Relaxed structures from a DFT study of In on Si's site at the Frank partial of interstitial type in Si (Fd-3m)

They can include metastable forms and reference structures, such as a clean host or a free molecule. Learned potentials proposed many of the starting structures, and made any amorphous part.

The defect in the dipole's cell (InSi623, net moment 1 μB), relaxed in r2SCAN:
624
Lattice="20.0514 -20.3168 -0.0005 20.2121 20.3168 -0.0013 0 0 15.3992" pbc="T T T"
Si 25.357 -12.396 0.018
Si 18.646 -9.763 0.018
Si 14.122 -9.154 0.004
Si 20.893 -9.018 0.037
Si 14.138 -6.764 0.042
Si 25.562 6.805 0.038
Si 18.799 9.02 0.037
Si 25.577 9.195 0.001
Si 21.046 9.773 0.015
Si 14.336 12.395 0.021
Si 25.372 -10.054 0.055
Si 27.657 -9.528 0.098
Si 27.653 -7.147 0.112
Si 20.917 -6.67 0.074
Si 29.919 -6.573 0.126
Si 23.194 -5.991 0.092
Si 16.373 -5.896 0.065
Si 23.239 -3.622 0.126
Si 16.387 -3.517 0.114
Si 25.522 -2.927 0.145
Si 11.801 -2.811 0.119
Si 18.666 -2.738 0.122
Si 21.044 2.751 0.119
Si 27.934 3.052 0.085
Si 23.321 3.536 0.106
Si 16.455 3.602 0.134
Si 23.332 5.918 0.06
Si 16.497 5.978 0.095
Si 9.778 6.557 0.129
Si 18.776 6.668 0.074
Si 12.043 7.136 0.115
Si 12.04 9.516 0.099
Si 14.323 10.051 0.057
Si 29.939 -4.178 0.18
Si 25.477 -0.535 0.19
Si 18.718 -0.366 0.184
Si 20.996 0.377 0.179
Si 14.168 2.892 0.163
Si 9.758 4.161 0.174
Si 14.177 0.471 0.276
Si 11.915 -0.296 0.424
In 27.902 0.441 0.505
Si 8.296 -1.336 1.473
Si 31.376 1.359 1.518
Si 6.008 -1.134 1.599
Si 33.664 1.148 1.624
Si 35.834 -1.95 1.745
Si 33.722 -1.115 1.68
Si 5.949 1.127 1.657
Si 3.839 1.957 1.742
Si 37.802 1.98 1.74
Si 22.08 18.352 1.735
Si 19.738 -19.146 1.755
Si 17.558 -15.995 1.841
Si 6.384 -4.761 1.842
Si 8.503 -3.631 1.84
Si 31.188 3.667 1.84
Si 33.308 4.79 1.847
Si 22.126 16.011 1.837
Si 19.932 19.16 1.755
Si 24.116 -16.061 1.871
Si 19.753 -15.204 1.858
Si 26.442 -13.254 1.943
Si 13.082 -13.2 1.872
Si 19.752 -12.873 1.899
Si 15.265 -12.228 1.892
Si 21.987 -12.146 1.92
Si 15.274 -9.87 1.927
Si 10.81 -9.563 1.894
Si 17.503 -9.017 1.946
Si 10.856 -7.186 1.889
Si 33.331 -4.741 1.909
Si 35.624 -4.25 1.874
Si 6.361 4.738 1.898
Si 28.84 7.238 1.894
Si 22.195 9.035 1.943
Si 28.885 9.611 1.895
Si 24.42 9.9 1.924
Si 17.705 12.153 1.919
Si 24.428 12.255 1.887
Si 19.938 12.885 1.897
Si 26.612 13.231 1.866
Si 13.253 13.25 1.947
Si 19.933 15.216 1.856
Si 28.741 -10.446 2.027
Si 22.01 -9.812 1.959
Si 24.286 -9.187 1.982
Si 31.003 -7.506 2.037
Si 24.309 -6.825 2.015
Si 17.521 -6.655 1.986
Si 26.59 -6.206 2.04
Si 12.979 -6.027 1.971
Si 19.784 -5.882 2.003
Si 12.969 -3.592 2.034
Si 19.821 -3.517 2.041
Si 15.231 -2.736 2.046
Si 24.495 2.754 2.025
Si 19.889 3.529 2.04
Si 26.738 3.676 2.03
Si 19.919 5.893 2.001
Si 26.709 6.094 1.986
Si 13.11 6.202 2.043
Si 22.18 6.672 1.981
Si 15.39 6.823 2.017
Si 8.694 7.492 2.038
Si 15.411 9.187 1.983
Si 17.685 9.817 1.959
Si 10.957 10.434 2.027
Si 26.631 -3.799 2.073
Si 22.112 -2.788 2.054
Si 22.15 -0.409 2.106
Si 24.434 0.345 2.127
Si 17.576 0.421 2.116
Si 17.601 2.797 2.061
Si 10.793 3.154 2.134
Si 13.072 3.796 2.079
Si 28.922 -3.198 2.17
Si 15.308 -0.341 2.172
Si 10.876 0.717 2.424
Si 28.918 -0.806 2.563
Si 8.823 -0.067 3.336
Si 30.916 0.07 3.402
Si 5.029 -1.923 3.546
Si 32.574 -1.593 3.626
Si 7.148 1.597 3.577
Si 34.649 1.941 3.568
Si 20.751 -18.343 3.685
Si 2.874 -1.156 3.651
Si 36.832 -1.144 3.672
Si 2.838 1.157 3.667
Si 36.802 1.17 3.657
Si 18.92 18.355 3.685
Si 20.828 -16.001 3.778
Si 23.046 -15.264 3.799
Si 16.466 -15.227 3.773
Si 23.078 -12.951 3.841
Si 16.431 -12.905 3.812
Si 18.644 -12.099 3.828
Si 11.956 -10.226 3.819
Si 9.707 -6.533 3.804
Si 5.179 -4.211 3.757
Si 9.726 -4.144 3.789
Si 32.252 -3.879 3.831
Si 7.444 3.881 3.82
Si 29.967 4.176 3.789
Si 34.51 4.233 3.762
Si 29.989 6.568 3.804
Si 32.124 7.726 3.8
Si 27.737 10.265 3.82
Si 21.049 12.114 3.826
Si 27.782 12.626 3.798
Si 23.26 12.927 3.808
Si 16.615 12.956 3.842
Si 23.222 15.247 3.768
Si 16.643 15.27 3.802
Si 18.857 16.013 3.778
Si 25.357 -12.396 3.869
Si 25.373 -10.053 3.905
Si 18.65 -9.758 3.868
Si 27.658 -9.526 3.948
Si 14.117 -9.162 3.855
Si 20.899 -9.01 3.887
Si 14.136 -6.77 3.892
Si 20.925 -6.659 3.924
Si 23.204 -5.972 3.942
Si 16.371 -5.898 3.914
Si 23.329 3.529 3.947
Si 23.331 5.914 3.909
Si 16.497 5.977 3.945
Si 18.776 6.668 3.923
Si 25.554 6.82 3.9
Si 18.799 9.019 3.886
Si 25.573 9.205 3.859
Si 12.04 9.517 3.949
Si 21.046 9.773 3.865
Si 14.323 10.05 3.907
Si 14.337 12.393 3.872
Si 27.658 -7.144 3.962
Si 29.929 -6.587 3.989
Si 29.947 -4.203 4.044
Si 23.251 -3.596 3.979
Si 16.387 -3.518 3.963
Si 25.538 -2.888 4.004
Si 11.8 -2.811 3.969
Si 18.666 -2.738 3.97
Si 18.72 -0.366 4.03
Si 20.998 0.377 4.022
Si 21.048 2.75 3.965
Si 27.903 2.831 3.955
Si 14.168 2.891 4.012
Si 16.455 3.602 3.983
Si 9.757 4.161 4.024
Si 9.777 6.557 3.978
Si 12.042 7.136 3.965
Si 25.545 -0.466 4.099
Si 14.177 0.471 4.124
Si 11.915 -0.296 4.273
Si 27.809 0.292 4.305
Si 8.294 -1.336 5.323
Si 6.006 -1.133 5.45
Si 31.416 1.358 5.361
Si 5.946 1.127 5.508
Si 33.697 1.148 5.485
Si 19.741 -19.146 5.608
Si 35.862 -1.951 5.611
Si 33.761 -1.113 5.552
Si 3.835 1.956 5.595
Si 37.807 1.98 5.594
Si 22.079 18.354 5.586
Si 19.931 19.16 5.608
Si 24.116 -16.062 5.721
Si 17.559 -15.994 5.692
Si 19.754 -15.203 5.708
Si 13.082 -13.203 5.721
Si 19.754 -12.872 5.749
Si 15.265 -12.229 5.741
Si 10.809 -9.569 5.742
Si 10.856 -7.19 5.738
Si 6.382 -4.759 5.692
Si 35.628 -4.251 5.726
Si 8.502 -3.63 5.69
Si 31.192 3.657 5.69
Si 6.361 4.737 5.748
Si 33.309 4.787 5.696
Si 28.838 7.221 5.737
Si 28.886 9.6 5.74
Si 24.426 12.259 5.74
Si 19.937 12.885 5.747
Si 26.61 13.233 5.718
Si 19.934 15.217 5.707
Si 22.126 16.013 5.686
Si 26.442 -13.255 5.793
Si 21.989 -12.145 5.769
Si 15.274 -9.872 5.776
Si 22.011 -9.81 5.808
Si 24.287 -9.184 5.831
Si 17.503 -9.017 5.796
Si 17.521 -6.656 5.835
Si 12.978 -6.03 5.82
Si 33.334 -4.739 5.754
Si 26.718 6.055 5.815
Si 22.179 6.67 5.83
Si 22.194 9.033 5.793
Si 15.411 9.186 5.833
Si 17.685 9.817 5.808
Si 24.416 9.905 5.778
Si 17.705 12.152 5.769
Si 13.255 13.252 5.798
Si 28.742 -10.446 5.876
Si 31.007 -7.514 5.895
Si 24.311 -6.821 5.864
Si 26.591 -6.204 5.888
Si 19.784 -5.882 5.852
Si 26.629 -3.795 5.922
Si 12.969 -3.593 5.883
Si 19.818 -3.518 5.891
Si 22.106 -2.788 5.905
Si 15.231 -2.737 5.895
Si 17.601 2.797 5.909
Si 24.475 2.75 5.884
Si 19.89 3.528 5.887
Si 26.734 3.613 5.871
Si 13.072 3.795 5.928
Si 19.918 5.893 5.851
Si 13.11 6.2 5.892
Si 15.39 6.822 5.867
Si 8.694 7.491 5.888
Si 10.959 10.428 5.881
Si 28.906 -3.152 5.983
Si 22.134 -0.41 5.956
Si 15.308 -0.342 6.02
Si 17.576 0.42 5.963
Si 24.402 0.352 5.994
Si 10.793 3.153 5.983
Si 28.817 -0.706 6.301
Si 10.876 0.717 6.273
Si 8.823 -0.066 7.184
Si 30.865 0.08 7.21
Si 5.026 -1.921 7.398
Si 7.149 1.596 7.426
Si 34.661 1.944 7.429
Si 20.746 -18.343 7.542
Si 32.535 -1.587 7.454
Si 2.869 -1.156 7.504
Si 36.847 -1.142 7.536
Si 2.834 1.156 7.521
Si 36.812 1.171 7.515
Si 18.931 18.354 7.545
Si 20.829 -16.001 7.629
Si 23.046 -15.264 7.649
Si 16.467 -15.226 7.623
Si 5.177 -4.209 7.607
Si 9.727 -4.146 7.637
Si 29.966 4.172 7.636
Si 34.511 4.235 7.613
Si 32.122 7.724 7.647
Si 27.783 12.621 7.645
Si 23.22 15.252 7.618
Si 18.859 16.012 7.629
Si 23.078 -12.951 7.691
Si 16.432 -12.904 7.662
Si 25.357 -12.395 7.718
Si 18.644 -12.098 7.678
Si 11.955 -10.228 7.668
Si 18.65 -9.758 7.717
Si 14.116 -9.163 7.703
Si 20.898 -9.01 7.736
Si 14.135 -6.771 7.741
Si 9.707 -6.535 7.652
Si 32.249 -3.876 7.673
Si 7.444 3.88 7.669
Si 29.986 6.564 7.652
Si 25.562 6.794 7.736
Si 18.797 9.02 7.736
Si 25.578 9.189 7.7
Si 21.044 9.773 7.714
Si 27.738 10.258 7.665
Si 21.048 12.114 7.676
Si 14.34 12.393 7.722
Si 23.256 12.933 7.658
Si 16.617 12.955 7.694
Si 16.646 15.268 7.653
Si 25.373 -10.052 7.754
Si 27.659 -9.526 7.796
Si 27.656 -7.144 7.81
Si 20.924 -6.66 7.773
Si 29.92 -6.566 7.826
Si 23.203 -5.972 7.792
Si 16.37 -5.899 7.764
Si 23.246 -3.596 7.828
Si 16.385 -3.519 7.813
Si 11.8 -2.811 7.817
Si 18.663 -2.739 7.82
Si 21.04 2.75 7.817
Si 27.894 2.833 7.813
Si 23.318 3.532 7.804
Si 16.455 3.601 7.832
Si 23.33 5.914 7.759
Si 16.496 5.977 7.794
Si 9.778 6.555 7.827
Si 18.774 6.668 7.772
Si 12.044 7.13 7.815
Si 12.043 9.508 7.798
Si 14.324 10.05 7.757
Si 29.937 -4.167 7.87
Si 25.532 -2.887 7.852
Si 18.713 -0.367 7.88
Si 20.989 0.377 7.873
Si 14.168 2.891 7.862
Si 9.757 4.16 7.874
Si 25.517 -0.463 7.955
Si 14.175 0.471 7.972
Si 11.914 -0.296 8.121
Si 27.771 0.311 8.128
Si 8.297 -1.336 9.171
Si 31.384 1.357 9.19
Si 6.009 -1.133 9.299
Si 33.669 1.149 9.324
Si 33.724 -1.113 9.388
Si 5.95 1.127 9.357
Si 3.839 1.956 9.443
Si 22.079 18.354 9.443
Si 19.734 -19.146 9.467
Si 17.559 -15.995 9.543
Si 6.383 -4.76 9.54
Si 8.503 -3.63 9.539
Si 35.834 -1.947 9.456
Si 37.797 1.979 9.458
Si 31.189 3.657 9.538
Si 33.306 4.788 9.545
Si 22.126 16.013 9.539
Si 19.931 19.16 9.468
Si 24.116 -16.062 9.571
Si 19.754 -15.204 9.558
Si 26.441 -13.256 9.642
Si 13.081 -13.203 9.569
Si 19.753 -12.873 9.599
Si 15.264 -12.229 9.589
Si 21.988 -12.146 9.619
Si 15.273 -9.872 9.625
Si 10.808 -9.569 9.591
Si 17.502 -9.018 9.645
Si 10.855 -7.19 9.586
Si 33.332 -4.737 9.599
Si 35.625 -4.249 9.573
Si 6.361 4.737 9.597
Si 28.838 7.221 9.586
Si 22.193 9.035 9.641
Si 28.885 9.6 9.588
Si 24.416 9.905 9.615
Si 17.705 12.152 9.622
Si 24.426 12.26 9.582
Si 19.938 12.885 9.599
Si 26.611 13.233 9.563
Si 13.253 13.252 9.644
Si 19.934 15.216 9.559
Si 28.741 -10.449 9.724
Si 22.01 -9.811 9.658
Si 24.286 -9.186 9.68
Si 31.006 -7.517 9.725
Si 24.308 -6.823 9.713
Si 17.52 -6.657 9.685
Si 26.589 -6.209 9.737
Si 12.978 -6.03 9.669
Si 19.782 -5.883 9.701
Si 12.968 -3.594 9.732
Si 19.814 -3.52 9.741
Si 15.229 -2.737 9.745
Si 24.469 2.751 9.738
Si 19.887 3.529 9.739
Si 26.727 3.616 9.727
Si 19.916 5.893 9.7
Si 26.716 6.058 9.667
Si 13.11 6.2 9.744
Si 22.177 6.672 9.679
Si 15.39 6.822 9.717
Si 8.694 7.49 9.737
Si 15.411 9.185 9.683
Si 17.685 9.817 9.659
Si 10.959 10.426 9.722
Si 26.623 -3.8 9.767
Si 28.902 -3.16 9.826
Si 22.102 -2.789 9.756
Si 22.121 -0.412 9.807
Si 17.569 0.421 9.811
Si 24.384 0.352 9.849
Si 17.598 2.797 9.76
Si 10.793 3.153 9.833
Si 13.073 3.794 9.778
Si 15.304 -0.342 9.869
Si 28.81 -0.711 10.105
Si 10.877 0.716 10.123
Si 8.825 -0.067 11.034
Si 30.84 0.088 11.051
Si 5.034 -1.923 11.247
Si 32.509 -1.585 11.303
Si 7.151 1.596 11.276
Si 34.613 1.937 11.287
Si 20.755 -18.343 11.39
Si 2.879 -1.156 11.354
Si 36.817 -1.144 11.387
Si 2.841 1.156 11.369
Si 36.775 1.17 11.37
Si 18.909 18.356 11.396
Si 20.829 -16.001 11.479
Si 23.046 -15.265 11.499
Si 16.465 -15.228 11.471
Si 23.076 -12.952 11.541
Si 16.429 -12.906 11.511
Si 18.642 -12.1 11.527
Si 11.955 -10.225 11.517
Si 9.707 -6.533 11.501
Si 5.18 -4.212 11.457
Si 9.727 -4.144 11.486
Si 32.248 -3.881 11.519
Si 7.445 3.88 11.519
Si 29.968 4.18 11.484
Si 34.508 4.233 11.461
Si 29.988 6.571 11.501
Si 32.123 7.728 11.496
Si 25.572 9.206 11.541
Si 27.737 10.264 11.511
Si 21.05 12.113 11.526
Si 27.782 12.626 11.492
Si 23.261 12.926 11.507
Si 16.613 12.957 11.543
Si 23.223 15.247 11.468
Si 16.641 15.271 11.502
Si 18.855 16.012 11.479
Si 25.356 -12.399 11.567
Si 25.371 -10.057 11.602
Si 18.648 -9.76 11.566
Si 27.656 -9.534 11.645
Si 14.117 -9.161 11.553
Si 20.897 -9.013 11.585
Si 14.134 -6.77 11.59
Si 20.922 -6.662 11.623
Si 23.201 -5.977 11.641
Si 16.369 -5.899 11.613
Si 23.327 5.918 11.608
Si 16.497 5.977 11.645
Si 18.776 6.668 11.623
Si 25.551 6.822 11.573
Si 18.799 9.019 11.586
Si 12.04 9.516 11.648
Si 21.046 9.772 11.565
Si 14.323 10.05 11.606
Si 14.336 12.393 11.57
Si 27.653 -7.155 11.656
Si 29.923 -6.598 11.659
Si 29.944 -4.217 11.69
Si 23.243 -3.601 11.678
Si 16.383 -3.519 11.663
Si 25.53 -2.896 11.7
Si 11.801 -2.81 11.668
Si 18.661 -2.74 11.67
Si 18.704 -0.367 11.728
Si 20.974 0.377 11.72
Si 21.039 2.751 11.668
Si 27.892 2.846 11.669
Si 14.168 2.891 11.713
Si 23.319 3.534 11.659
Si 16.454 3.601 11.683
Si 9.758 4.16 11.724
Si 9.778 6.556 11.678
Si 12.043 7.135 11.665
Si 25.5 -0.473 11.799
Si 14.177 0.471 11.824
Si 27.753 0.304 11.935
Si 11.916 -0.296 11.973
Si 8.299 -1.336 13.022
Si 6.011 -1.134 13.149
Si 31.314 1.357 13.055
Si 33.684 -1.113 13.247
Si 5.952 1.127 13.207
Si 33.616 1.148 13.193
Si 19.737 -19.147 13.307
Si 35.805 -1.942 13.313
Si 3.842 1.957 13.293
Si 37.801 1.979 13.294
Si 22.082 18.352 13.286
Si 19.934 19.159 13.307
Si 24.117 -16.061 13.421
Si 17.557 -15.996 13.392
Si 19.752 -15.205 13.408
Si 13.081 -13.198 13.419
Si 19.751 -12.874 13.448
Si 15.265 -12.228 13.439
Si 10.809 -9.563 13.44
Si 10.856 -7.186 13.436
Si 6.384 -4.762 13.391
Si 33.328 -4.741 13.447
Si 35.619 -4.247 13.423
Si 8.503 -3.631 13.389
Si 31.187 3.674 13.392
Si 6.361 4.738 13.447
Si 33.309 4.792 13.391
Si 28.839 7.237 13.431
Si 28.884 9.611 13.435
Si 24.428 12.255 13.436
Si 19.938 12.885 13.447
Si 26.612 13.23 13.415
Si 19.933 15.216 13.407
Si 22.127 16.011 13.387
Si 26.442 -13.254 13.492
Si 21.986 -12.148 13.468
Si 15.274 -9.87 13.475
Si 22.008 -9.813 13.508
Si 24.285 -9.191 13.53
Si 17.502 -9.018 13.495
Si 17.519 -6.656 13.534
Si 12.979 -6.027 13.519
Si 26.705 6.096 13.493
Si 22.179 6.673 13.531
Si 22.195 9.035 13.492
Si 15.411 9.186 13.533
Si 17.685 9.817 13.508
Si 24.42 9.9 13.471
Si 17.705 12.152 13.469
Si 13.25 13.25 13.494
Si 28.74 -10.447 13.575
Si 31.001 -7.507 13.584
Si 24.305 -6.829 13.562
Si 26.589 -6.22 13.583
Si 19.781 -5.884 13.551
Si 26.624 -3.816 13.611
Si 12.969 -3.592 13.583
Si 19.815 -3.52 13.59
Si 28.927 -3.231 13.639
Si 22.103 -2.792 13.606
Si 15.231 -2.736 13.596
Si 22.11 -0.412 13.646
Si 17.599 2.797 13.611
Si 24.479 2.755 13.59
Si 19.887 3.529 13.591
Si 26.722 3.681 13.559
Si 13.072 3.796 13.628
Si 19.918 5.893 13.551
Si 13.11 6.202 13.593
Si 15.39 6.823 13.567
Si 8.694 7.491 13.588
Si 10.956 10.432 13.577
Si 15.307 -0.341 13.722
Si 24.367 0.349 13.69
Si 17.574 0.421 13.667
Si 10.793 3.154 13.683
Si 28.887 -0.839 13.755
Si 10.877 0.717 13.973
Si 8.825 -0.067 14.885
Si 30.79 0.073 14.932
Si 5.031 -1.923 15.096
Si 7.152 1.596 15.126
Si 34.633 1.943 15.117
Si 20.752 -18.342 15.235
Si 32.485 -1.6 15.172
Si 2.876 -1.156 15.201
Si 36.832 -1.143 15.222
Si 2.839 1.156 15.216
Si 36.791 1.171 15.206
Si 18.92 18.354 15.234
Si 20.829 -16.001 15.328
Si 23.046 -15.264 15.348
Si 16.463 -15.228 15.322
Si 5.179 -4.212 15.307
Si 9.727 -4.145 15.337
Si 34.505 4.234 15.311
Si 29.999 4.267 15.336
Si 32.138 7.753 15.348
Si 27.784 12.623 15.345
Si 23.223 15.247 15.317
Si 16.64 15.27 15.35
Si 18.855 16.012 15.327
Si 23.077 -12.951 15.391
Si 16.428 -12.907 15.361
Si 18.64 -12.102 15.377
Si 11.962 -10.208 15.368
Si 9.707 -6.534 15.352
Si 32.249 -3.895 15.376
Si 7.445 3.881 15.369
Si 30.007 6.626 15.353
Si 27.74 10.26 15.366
Si 21.05 12.114 15.375
Si 23.26 12.927 15.357
Si 16.614 12.956 15.391
